Relaxed surfaces of Fe4CoGa2 (R-3m)

Miller indices refer to the conventional cell with roughly a = 4.1 Å, c = 17.7 Å. A slab's termination, or an adsorbate's site, needn't be the most stable one. Unless it was free, the lattice is the bulk crystal's, which may come from another functional.

A (0001) slab (4 Co, 16 Fe and 8 Ga atoms, net moment 47.3 μB), relaxed in r2SCAN:
28
Lattice="4.0986 0 0 0 7.099 0 0 0 25.8016" pbc="T T F"
Co 0 0.025 7.351
Ga 2.049 5.811 7.849
Ga 0 2.434 7.987
Fe 2.049 1.123 8.696
Fe 0 4.807 8.776
Fe 2.049 3.546 9.333
Fe 0 0.022 9.604
Fe 0 2.401 10.498
Fe 2.049 5.892 10.496
Fe 2.049 1.174 11.08
Fe 0 4.742 11.153
Ga 2.049 3.546 11.95
Ga 0 0.004 12.085
Co 0 2.392 12.907
Co 2.049 5.891 12.894
Ga 2.049 1.179 13.717
Ga 0 4.737 13.852
Fe 2.049 3.541 14.648
Fe 0 0.009 14.721
Fe 0 2.391 15.306
Fe 2.049 5.881 15.304
Fe 2.049 1.161 16.198
Fe 0 4.736 16.468
Fe 2.049 3.475 17.025
Fe 0 0.06 17.106
Ga 2.049 5.848 17.815
Ga 0 2.471 17.952
Co 2.049 1.158 18.45

A (0001) slab (2 Co, 8 Fe and 4 Ga atoms, net moment 23.7 μB), relaxed in r2SCAN with the first 6 atoms held:
14
Lattice="4.0986 0 0 -2.0493 3.5495 0 0 0 24.8892" pbc="T T F"
Fe 0 2.366 10.505
Fe 2.049 1.183 11.164
Ga 0 0 11.988
Co 0 2.366 12.901
Ga 2.049 1.183 13.813
Fe 0 0 14.637
Co 0 0 7.256
Ga 0 2.366 7.875
Fe 2.049 1.183 8.705
Fe 0 0 9.521
Fe 0 2.366 15.278
Fe 2.049 1.183 16.428
Fe 0 0 17.048
Ga 0 2.366 17.726

A (11-20) slab (6 Co, 24 Fe and 12 Ga atoms, net moment 71.6 μB), relaxed in r2SCAN:
42
Lattice="6.2927 0 0 -2.6695 6.5779 0 0 0 24.3865" pbc="T T F"
Ga 4.594 1.758 6.897
Ga -0.971 4.819 6.897
Fe 0.658 2.89 7.046
Fe 2.965 3.688 7.046
Fe 2.213 0.938 7.139
Fe 1.41 5.64 7.139
Co 0 0 7.225
Fe 4.261 0.449 9.089
Fe 2.725 2.388 9.104
Co -1.335 3.289 9.088
Fe 0.898 4.19 9.104
Fe -0.638 6.129 9.089
Ga 0.395 1.459 9.151
Ga 3.228 5.119 9.151
Co 0 0 11.191
Fe 2.22 0.904 11.167
Ga 4.555 1.835 11.161
Fe 0.708 2.856 11.173
Fe 2.915 3.722 11.173
Ga -0.932 4.743 11.161
Fe 1.403 5.674 11.167
Fe 4.25 0.433 13.214
Ga 0.403 1.454 13.225
Fe 2.738 2.385 13.219
Co -1.335 3.289 13.195
Fe 0.885 4.193 13.219
Ga 3.22 5.124 13.225
Fe -0.627 6.145 13.214
Ga 4.562 1.83 15.235
Ga -0.939 4.748 15.235
Co 0 0 15.298
Fe 2.233 0.901 15.283
Fe 0.697 2.84 15.297
Fe 2.926 3.738 15.297
Fe 1.39 5.677 15.283
Fe 2.745 2.351 17.248
Co -1.335 3.289 17.161
Fe 0.878 4.227 17.248
Fe 4.299 0.399 17.341
Fe -0.676 6.179 17.341
Ga 0.364 1.531 17.489
Ga 3.259 5.047 17.489

A (10-17) slab (6 Co, 24 Fe and 12 Ga atoms, net moment 70.8 μB), relaxed in r2SCAN:
42
Lattice="4.0986 0 0 -2.0493 10.1288 0 0 0 24.5246" pbc="T T F"
Ga 2.049 2.92 6.872
Fe 0 7.288 7.065
Ga 0 10.11 7.066
Co 0 1.532 7.212
Fe 2.049 5.748 7.237
Fe 2.049 8.663 7.19
Fe 0 4.204 7.381
Fe 0 0.053 9.097
Co 2.049 4.306 9.13
Fe 2.049 7.28 9.08
Fe 2.049 1.397 9.195
Ga 0 5.862 9.182
Fe 0 8.631 9.226
Ga 0 2.775 9.39
Fe 2.049 0.043 11.146
Fe 2.049 2.946 11.173
Co 0 7.262 11.211
Ga 2.049 8.714 11.177
Fe 0 4.306 11.305
Ga 2.049 5.762 11.284
Fe 0 1.347 11.364
Ga 2.049 1.464 13.241
Fe 0 2.921 13.22
Fe 0 5.88 13.161
Ga 0 8.641 13.348
Co 2.049 10.093 13.313
Fe 2.049 4.28 13.351
Fe 2.049 7.183 13.378
Ga 0 4.451 15.135
Ga 0 1.364 15.342
Fe 2.049 5.83 15.329
Fe 2.049 8.725 15.299
Co 2.049 2.921 15.394
Fe 0 7.173 15.428
Fe 0 10.075 15.445
Fe 0 3.022 17.144
Fe 2.049 1.478 17.287
Co 0 5.694 17.313
Fe 0 8.692 17.334
Ga 2.049 7.245 17.458
Fe 2.049 10.067 17.46
Ga 2.049 4.306 17.652

A (10-14) slab (4 Co, 16 Fe and 8 Ga atoms, net moment 48.6 μB), relaxed in r2SCAN with the first 11 atoms held:
28
Lattice="4.0986 0 0 0 7.5097 0 0 0 24.6608" pbc="T T F"
Fe 2.049 6.907 10.593
Ga 0 0.783 10.992
Co 2.049 2.237 11.336
Ga 0 3.691 11.68
Fe 2.049 5.076 12.079
Fe 0 6.334 12.582
Fe 2.049 0.376 12.846
Fe 0 1.634 13.349
Ga 2.049 3.02 13.748
Co 0 4.474 14.092
Ga 2.049 5.928 14.436
Fe 0 2.067 7.194
Fe 2.049 3.525 7.436
Fe 0 4.708 7.933
Ga 2.049 6.116 8.107
Co 0 7.432 8.604
Ga 2.049 1.339 8.687
Fe 0 2.749 9.363
Fe 2.049 4.122 9.832
Fe 0 5.644 10.15
Fe 0 7.267 14.841
Fe 2.049 1.041 15.315
Fe 0 2.649 15.689
Fe 2.049 4.065 16.084
Ga 0 5.214 16.778
Co 2.049 6.649 16.802
Ga 0 0.554 17.236
Fe 2.049 2.044 17.408

A (01-18) slab (6 Co, 24 Fe and 12 Ga atoms, net moment 71.4 μB), relaxed in r2SCAN:
42
Lattice="4.0986 0 0 0 11.1171 0 0 0 25.4558" pbc="T T F"
Fe 0 4.104 7.254
Ga 0 1.57 7.615
Fe 2.049 5.716 7.966
Co 0 10.24 8.203
Fe 2.049 3.212 8.289
Ga 0 7.687 8.398
Fe 2.049 0.785 8.848
Fe 0 5.321 9.18
Ga 2.049 9.466 9.343
Fe 0 2.851 9.8
Co 2.049 7.042 9.923
Fe 0 0.316 10.168
Ga 2.049 4.584 10.466
Fe 0 9.037 10.742
Fe 2.049 2.107 10.876
Ga 0 6.632 11.382
Fe 2.049 10.901 11.58
Co 0 4.147 11.834
Fe 2.049 8.366 11.949
Ga 0 1.657 12.303
Fe 2.049 6.02 12.694
Fe 0 10.278 12.762
Ga 2.049 3.524 13.153
Fe 0 7.933 13.506
Co 2.049 1.034 13.622
Fe 0 5.397 13.876
Ga 2.049 9.667 14.074
Fe 0 3.075 14.58
Fe 2.049 7.261 14.713
Ga 0 0.597 14.99
Fe 2.049 4.865 15.288
Co 0 9.256 15.533
Fe 2.049 2.33 15.656
Ga 0 6.832 16.113
Fe 2.049 10.977 16.276
Fe 0 4.396 16.608
Ga 2.049 8.611 17.058
Fe 0 1.969 17.167
Co 2.049 6.059 17.253
Fe 0 10.583 17.49
Ga 2.049 3.611 17.841
Fe 2.049 1.077 18.202
